Relaxed surfaces of Mg5TeSe4 (R3m)

Miller indices refer to the conventional cell with roughly a = 3.9 Å, c = 47.9 Å. A slab's termination, or an adsorbate's site, needn't be the most stable one. Unless it was free, the lattice is the bulk crystal's, which may come from another functional.

A (0 1 -1 14) slab (25 Mg, 20 Se and 5 Te atoms), relaxed in r2SCAN+rVV10 with the first 13 atoms held:
50
Lattice="3.9101 0 0 0 22.6325 0 0 0 25.1836" pbc="T T F"
Se 1.955 14.836 10.6
Se 1.955 5.291 10.751
Se 0 17.896 12.008
Te 0 8.487 12.291
Mg 1.955 19.826 12.314
Mg 0 15.185 12.517
Se 0 21.728 12.592
Mg 0 5.641 12.669
Mg 1.955 10.545 12.721
Mg 1.955 0.996 12.869
Se 0 12.472 13.024
Se 0 2.927 13.175
Se 1.955 15.532 14.432
Te 0 13.269 7.145
Se 0 22.423 7.229
Mg 1.955 1.502 7.615
Se 0 3.698 7.687
Mg 1.955 15.17 7.857
Mg 0 10.438 7.999
Mg 0 19.856 7.998
Mg 1.955 5.495 8.12
Se 0 17.221 8.067
Se 0 7.708 8.195
Se 1.955 20.228 9.655
Te 1.955 10.912 9.858
Mg 0 22.272 9.903
Mg 0 13.07 10.031
Mg 1.955 7.975 10.133
Mg 1.955 17.501 10.067
Se 1.955 1.462 10.247
Mg 0 3.36 10.387
Te 1.955 6.017 14.711
Mg 0 17.445 14.821
Se 1.955 19.344 14.926
Mg 1.955 12.86 14.971
Mg 0 8.037 15.181
Mg 1.955 3.25 15.296
Mg 0 21.169 15.304
Se 1.955 10.096 15.4
Se 1.955 0.558 15.582
Mg 0 10.494 17.044
Se 0 13.154 16.973
Mg 1.955 15.268 17.062
Mg 0 0.839 17.323
Te 0 3.648 17.509
Mg 1.955 6.099 17.536
Se 0 17.087 17.501
Mg 1.955 19.226 17.573
Se 0 7.854 17.829
Se 0 20.925 17.981

A (11-20) slab (30 Mg, 24 Se and 6 Te atoms), relaxed in r2SCAN+rVV10 with the first 20 atoms held:
60
Lattice="6.7724 0 0 2.2575 16.2024 0 0 0 24.0951" pbc="T T F"
Mg 4.515 1.585 11.07
Se 2.257 3.14 11.07
Mg 6.772 4.694 11.07
Se 4.515 6.29 11.07
Mg 6.772 7.879 11.07
Te 2.257 9.653 11.07
Mg 6.772 11.427 11.07
Se 4.515 13.018 11.07
Mg 6.772 14.606 11.07
Se 2.257 16.192 11.07
Mg 1.129 1.585 13.025
Se 5.644 3.14 13.025
Mg 3.386 4.694 13.025
Se 1.129 6.29 13.025
Mg 3.386 7.879 13.025
Te 5.644 9.653 13.025
Mg 3.386 11.427 13.025
Se 7.901 13.018 13.025
Mg 3.386 14.606 13.025
Se 5.644 16.192 13.025
Te 2.081 9.666 6.562
Se 6.394 0.019 7.026
Se 4.876 6.246 6.963
Se 4.746 13.03 7.025
Se 2.258 3.143 7.199
Mg 6.81 7.909 7.37
Mg 6.76 11.398 7.367
Mg 4.392 1.614 7.524
Mg 6.894 4.679 7.518
Mg 6.736 14.607 7.597
Mg 3.395 7.9 8.708
Mg 3.338 11.343 8.728
Mg 1.013 1.565 8.955
Mg 3.448 4.693 9.036
Mg 3.383 14.554 9.029
Se 1.277 6.357 9.124
Te 5.553 9.644 9.104
Se 8.001 12.943 9.135
Se 3.244 -0.001 9.214
Se 5.644 3.156 9.186
Se 6.631 -0.001 14.881
Se 2.258 3.156 14.91
Se 4.663 6.357 14.971
Te 2.167 9.644 14.992
Se 4.615 12.943 14.96
Mg 4.4 1.565 15.14
Mg 6.834 4.693 15.059
Mg 6.77 14.554 15.066
Mg 6.781 7.9 15.387
Mg 6.724 11.343 15.367
Mg 3.35 14.607 16.498
Mg 1.005 1.614 16.571
Mg 3.507 4.679 16.577
Mg 3.424 7.909 16.725
Mg 3.374 11.398 16.728
Se 5.644 3.143 16.896
Se 3.008 0.019 17.069
Se 1.49 6.246 17.132
Se 8.132 13.03 17.07
Te 5.468 9.666 17.533

A (0 1 -1 11) slab (40 Mg, 32 Se and 8 Te atoms), relaxed in r2SCAN+rVV10 with the first 30 atoms held:
80
Lattice="7.8201 0 0 1.955 20.4126 0 0 0 25.0711" pbc="T T F"
Se 3.91 18.099 10.549
Se 7.82 18.099 10.549
Mg 1.955 20.019 10.598
Mg 5.865 20.019 10.598
Se 1.955 1.56 10.673
Se 5.865 1.56 10.673
Mg 3.91 11.594 11.252
Mg 7.82 11.594 11.252
Te 3.91 4.916 11.823
Te 7.82 4.916 11.823
Mg 1.955 7.01 12.006
Mg 5.865 7.01 12.006
Se 3.91 8.96 12.077
Se 7.82 8.96 12.077
Mg 3.91 2.135 12.536
Mg 7.82 2.135 12.536
Se 1.955 12.166 13.112
Se 5.865 12.166 13.112
Mg 3.91 14.118 13.186
Mg 7.82 14.118 13.186
Se 1.955 16.039 13.236
Se 5.865 16.039 13.236
Mg 3.91 17.96 13.286
Mg 7.82 17.96 13.286
Se 1.955 19.913 13.361
Se 5.865 19.913 13.361
Mg 1.955 9.534 13.939
Mg 5.865 9.534 13.939
Te 1.955 2.856 14.511
Te 5.865 2.856 14.511
Mg 7.819 5.905 7.713
Se 5.865 16.033 7.794
Se 1.955 16.074 7.784
Se 5.866 19.816 7.81
Se 1.956 20.009 7.839
Se 3.908 3.306 7.858
Mg 3.915 17.843 7.944
Mg 7.815 17.842 7.944
Se 7.817 3.462 7.964
Mg 2.072 1.348 8.05
Mg 5.748 1.349 8.05
Te 2.05 7.181 8.85
Te 5.772 7.184 8.852
Mg 1.957 13.703 8.889
Mg 5.864 13.687 8.895
Mg 3.908 9.234 9.328
Se 1.945 11.11 9.3
Se 5.874 11.103 9.305
Mg 7.822 9.056 9.415
Mg 2.081 4.095 9.663
Mg 5.737 4.095 9.663
Se 3.907 14.223 10.52
Se 7.824 14.22 10.519
Mg 1.955 16.303 10.461
Mg 5.865 16.291 10.46
Mg 7.82 4.903 14.722
Se 1.97 6.943 14.686
Se 5.85 6.943 14.686
Mg 3.91 4.852 14.75
Mg 1.792 0.19 15.562
Mg 6.028 0.19 15.562
Mg 1.964 12.104 15.737
Mg 5.856 12.103 15.741
Mg 5.868 15.872 15.77
Se 3.911 10.085 15.907
Se 7.82 10.125 15.888
Mg 1.952 15.892 15.868
Se 3.909 13.957 15.984
Se 7.822 13.958 15.982
Se 3.876 17.726 16.13
Se 7.853 17.73 16.131
Mg 3.91 7.457 16.337
Mg 7.82 7.55 16.277
Mg 1.827 3.34 17.31
Mg 5.994 3.339 17.31
Mg 5.863 18.704 17.287
Se 3.91 5.007 17.4
Se 7.82 5.232 17.392
Te 3.911 0.881 17.467
Te 7.821 1.164 17.731

A (1 1 -2 30) slab (45 Mg, 36 Se and 9 Te atoms), relaxed in r2SCAN+rVV10 with the first 30 atoms held:
90
Lattice="6.7724 0 0 2.2575 25.3915 0 0 0 24.5365" pbc="T T F"
Mg 3.386 0.512 10.903
Mg 5.644 20.861 10.945
Se 6.772 23.384 10.927
Te 2.257 3.149 11.021
Mg 3.386 15.866 11.046
Se 4.515 18.363 10.996
Mg 3.386 5.786 11.139
Se 4.515 8.307 11.117
Mg 3.386 10.825 11.092
Se 2.257 13.343 11.065
Se 7.901 16.858 12.243
Mg 2.257 19.355 12.193
Se 3.386 21.879 12.174
Mg 2.257 24.398 12.15
Te 5.644 1.644 12.268
Mg 6.772 9.32 12.339
Se 5.644 11.837 12.313
Mg 6.772 14.36 12.293
Mg 6.772 4.281 12.386
Se 1.129 6.801 12.364
Mg 5.644 17.85 13.44
Se 6.772 20.374 13.422
Mg 5.644 22.893 13.398
Te 2.257 0.139 13.516
Mg 3.386 12.855 13.541
Se 4.515 15.353 13.491
Mg 3.386 2.776 13.634
Se 4.515 5.296 13.612
Mg 3.386 7.815 13.587
Se 2.257 10.332 13.56
Te 5.776 7.934 6.917
Se 0.818 2.576 7.12
Se 7.778 22.857 7.192
Mg 6.862 5.156 7.349
Se 7.739 12.888 7.313
Se 5.899 17.851 7.272
Mg 8.701 25.329 7.518
Mg 6.708 10.459 7.567
Mg 6.922 15.337 7.644
Mg 6.693 20.361 7.623
Te 2.417 6.223 8.276
Se 4.351 1.03 8.443
Mg 3.016 3.34 8.357
Se 2.374 16.282 8.545
Mg 3.72 18.576 8.547
Se 4.478 21.265 8.479
Mg 3.654 8.768 8.623
Se 4.467 11.338 8.609
Mg 3.13 13.623 8.632
Mg 5.718 23.7 8.559
Mg 6.657 2.153 9.598
Mg 2.254 22.347 9.558
Se 3.406 24.849 9.602
Te 5.566 4.755 9.743
Mg 6.848 7.381 9.678
Se 1.205 9.817 9.816
Mg 6.7 12.392 9.845
Se 5.581 14.855 9.83
Mg 6.847 17.412 9.796
Se 8.024 19.837 9.756
Se 7.793 13.863 14.725
Mg 2.207 16.284 14.696
Se 3.461 18.854 14.718
Se 1.204 3.757 14.834
Mg 2.353 21.311 14.831
Te 7.82 23.977 14.82
Mg 6.701 1.189 14.923
Mg 6.911 6.23 14.864
Se 5.632 8.87 14.873
Mg 6.789 11.358 14.921
Mg 3.307 10.003 15.926
Mg 5.35 15.079 15.925
Se 6.721 17.346 15.922
Mg 5.92 19.918 15.913
Se 4.562 12.42 15.992
Se 4.427 2.347 16.143
Mg 3.761 5.04 16.076
Se 2.426 7.328 16.059
Te 4.688 22.459 16.241
Mg 5.36 25.376 16.166
Mg 2.346 13.311 16.866
Mg 6.662 3.316 17.035
Mg 7.086 8.396 16.975
Mg 2.19 18.225 16.969
Se 3.188 15.779 17.238
Mg 2.385 23.535 17.178
Se 1.251 10.859 17.301
Se 0.901 0.723 17.405
Se 5.934 5.823 17.353
Te 8.051 20.759 17.604

A (01-12) slab (20 Mg, 16 Se and 4 Te atoms), relaxed in r2SCAN+rVV10 with the first 18 atoms held:
40
Lattice="3.9101 0 0 0 16.3589 0 0 0 27.9837" pbc="T T F"
Mg 0 3.715 11.412
Se 1.955 12.115 11.442
Mg 0 6.869 11.851
Se 1.955 2.019 12.315
Mg 0 10.383 12.341
Mg 0 13.532 12.779
Mg 0 0.323 13.218
Te 1.955 8.471 13.214
Se 0 4.984 13.868
Se 1.955 14.947 14.116
Mg 1.955 3.248 14.765
Se 0 11.647 14.796
Mg 1.955 6.402 15.205
Se 0 1.552 15.669
Mg 1.955 9.916 15.694
Mg 1.955 13.065 16.133
Te 0 8.003 16.568
Mg 1.955 16.215 16.572
Se 0 5.764 7.225
Se 0 12.657 8.09
Mg 1.955 4.198 8.205
Mg 1.955 7.103 8.447
Mg 1.955 11.013 8.926
Se 0 2.419 8.98
Mg 1.955 13.853 9.468
Te 0 8.965 9.586
Mg 1.955 0.926 9.994
Se 1.955 5.462 10.637
Se 0 15.447 10.668
Se 0 14.477 17.311
Se 1.955 4.552 17.407
Mg 0 2.681 18.003
Se 1.955 11.101 18.274
Mg 0 6.187 18.71
Se 1.955 1.134 18.996
Mg 0 9.229 19.105
Mg 0 12.792 19.375
Mg 0 15.689 19.763
Te 1.955 7.505 20.329
Se 1.955 14.077 20.677

A (01-18) slab (20 Mg, 16 Se and 4 Te atoms), relaxed in r2SCAN+rVV10 with the first 12 atoms held:
40
Lattice="3.9101 0 0 0 18.5487 0 0 0 26.7107" pbc="T T F"
Mg 1.955 17.189 11.56
Mg 0 6.165 11.877
Se 1.955 14.702 12.758
Mg 0 12.758 12.967
Se 0 3.678 13.076
Se 1.955 10.851 13.197
Mg 1.955 1.739 13.287
Mg 0 8.943 13.425
Te 0 18.189 13.41
Se 1.955 7 13.635
Mg 0 15.54 14.518
Mg 1.955 4.516 14.835
Te 0 2.735 7.21
Se 0 6.694 7.154
Mg 1.955 4.8 7.343
Mg 0 0.38 8.766
Mg 1.955 7.433 8.787
Se 0 16.384 9.703
Mg 0 3.44 10.003
Mg 1.955 14.402 10.129
Se 1.955 5.243 10.208
Se 0 12.518 10.19
Te 1.955 1.318 10.47
Se 0 8.71 10.497
Mg 1.955 10.616 10.613
Se 0 13.067 15.634
Se 0 9.216 16.029
Mg 1.955 11.027 15.959
Se 1.955 1.9 16.217
Mg 0 18.545 16.192
Mg 1.955 7.35 16.441
Se 0 5.437 16.46
Te 1.955 16.448 16.694
Mg 1.955 13.739 17.268
Mg 0 3.224 17.892
Mg 0 9.765 18.645
Se 1.955 11.546 18.578
Se 1.955 7.825 19.072
Mg 0 5.887 19.164
Se 1.955 4.003 19.507
